Relaxed crystal structures

GeMoO4 (Cmmm), relaxed in r2SCAN+U:
{"group": "Cmmm", "cell": {"a": 6.46, "b": 6.541, "c": 2.948}, "sites": [["Ge", "2a", 0, 0, 0], ["Mo", "2c", 0.5, 0, 0.5], ["O", "4h", 0.1902, 0, 0.5], ["O", "4i", 0, 0.2847, 0]]}

SnGeO4 (Cmmm), no spin, relaxed in r2SCAN+U:
{"group": "Cmmm", "cell": {"a": 6.544, "b": 6.428, "c": 3.043}, "sites": [["Ge", "2a", 0, 0, 0], ["Sn", "2c", 0.5, 0, 0.5], ["O", "4h", 0.1834, 0, 0.5], ["O", "4i", 0, 0.2916, 0]]}
